Relaxed crystal structures

Ca2NiGa3 (Cm), relaxed in r2SCAN:
{"group": "Cm", "cell": {"a": 10.476, "b": 4.311, "c": 7.176, "beta": 132.69}, "sites": [["Ca", "2a", 0, 0, 0], ["Ca", "2a", 0.109, 0, 0.597], ["Ni", "2a", 0.3909, 0, 0.5696], ["Ga", "2a", 0.3811, 0, 0.2064], ["Ga", "2a", 0.6935, 0, 0.9844], ["Ga", "2a", 0.7388, 0, 0.4141]]}

Ca2AuZn3 (Cm), relaxed in r2SCAN:
{"group": "Cm", "cell": {"a": 10.423, "b": 4.544, "c": 7.307, "beta": 133.7}, "sites": [["Ca", "2a", 0, 0, 0], ["Ca", "2a", 0.1015, 0, 0.6061], ["Au", "2a", 0.3891, 0, 0.5905], ["Zn", "2a", 0.3848, 0, 0.2021], ["Zn", "2a", 0.7097, 0, 0.399], ["Zn", "2a", 0.7209, 0, 0.0382]]}

Y2RhGa3 (Cm), relaxed in r2SCAN:
{"group": "Cm", "cell": {"a": 10.397, "b": 4.279, "c": 7.096, "beta": 131.56}, "sites": [["Y", "2a", 0, 0, 0], ["Y", "2a", 0.0948, 0, 0.6019], ["Rh", "2a", 0.3866, 0, 0.6017], ["Ga", "2a", 0.381, 0, 0.2098], ["Ga", "2a", 0.7031, 0, 0.0014], ["Ga", "2a", 0.7164, 0, 0.4156]]}

Na2ZnSn3 (Cm), relaxed in r2SCAN:
{"group": "Cm", "cell": {"a": 11.149, "b": 4.904, "c": 7.904, "beta": 133.57}, "sites": [["Na", "2a", 0, 0, 0], ["Na", "2a", 0.1241, 0, 0.6357], ["Zn", "2a", 0.3865, 0, 0.2241], ["Sn", "2a", 0.4039, 0, 0.5878], ["Sn", "2a", 0.6991, 0, 0.4042], ["Sn", "2a", 0.7321, 0, 0.0587]]}

Na2ZnSn3 (Pmc21), relaxed in r2SCAN:
{"group": "Pmc2_1", "cell": {"a": 4.728, "b": 8.237, "c": 7.653}, "sites": [["Na", "2a", 0, 0.0085, 0.25], ["Na", "2b", 0.5, 0.4928, 0.2109], ["Zn", "2a", 0, 0.3268, 0.0485], ["Sn", "2a", 0, 0.3533, 0.4254], ["Sn", "2b", 0.5, 0.8359, 0.0475], ["Sn", "2b", 0.5, 0.8166, 0.4465]]}
